Mg4CdHg5Te10 (C2)

This crystal was built from Mg2Cd3Se5 (I-4m2; itself a constructed crystal) by replacing Se by Te, then replacing 83.3% of the Cd by Hg in an ordered pattern.

Structure relaxed by HSE06 in a DFT program. Relaxed separately: r2SCAN and the machine-learned potential PET-MAD-S 1.6.

Computing times, on virtual CPUs of a shared AMD EPYC server
Method | k-points | One run
HSE06 | 3×4×3 | 3.1 min on 8 CPUs
r2SCAN | 3×4×3 | 2.9 min on 4 CPUs
HISS | 2×2×2 | 74 s on 4 CPUs
PET-MAD-S 1.6 | n/a | under 1 s on 1 CPU
One run is the wall time to compute the 20-atom cell from scratch, at fixed geometry with those k-points, plus any analysis of its bands, orbitals and charges, which differs between methods.

Spin-orbit coupling is left out of the properties listed below, though the crystal holds Hg and Te.

The crystal is monoclinic (C2). Its primitive cell in fractional coordinates:
a, b, c = 6.542, 6.541, 16.54 Å; α, β, γ = 90°, 101.41°, 90°
Mg 0.5995 0 0.1991
Mg 0.0995 0.5 0.1991
Mg 0.9004 0.5 0.8008
Mg 0.4004 0 0.8009
Te 0 0.25 0.5001
Te 0.5001 0.75 0.5001
Te 0.199 0.2501 0.898
Te 0.699 0.7499 0.898
Te 0.8011 0.2499 0.1019
Te 0.3008 0.7501 0.1019
Te 0.6017 0.2499 0.7036
Te 0.1019 0.7501 0.7036
Te 0.3978 0.2496 0.2965
Te 0.8987 0.7504 0.2965
Hg 0.9999 0 0.9999
Hg 0.5 0.5 0.0001
Hg 0.8008 0 0.6015
Hg 0.3007 0.5 0.6015
Hg 0.6993 0.5 0.3987
Cd 0.1993 0 0.3986

Property | HSE06 | r2SCAN | PET-MAD-S 1.6
Band gap (eV) | 1.20 | 0.84 | n/a
Formation energy (eV/atom) | −0.610 | −0.570 | −0.596
Volume per atom (Å³) | 34.69 | 34.76 | 34.73
Bulk modulus (GPa) | n/a | n/a | 38

In HSE06 the gap is direct in this ordered cell. PBEsol in a DFT program disagrees on the band gap, giving 0.44 eV. The hybrid HISS in a DFT program disagrees on the band gap, giving 1.51 eV.

At 0 K, PET-MAD-S 1.6 finds no imaginary vibration in a supercell of 80 atoms.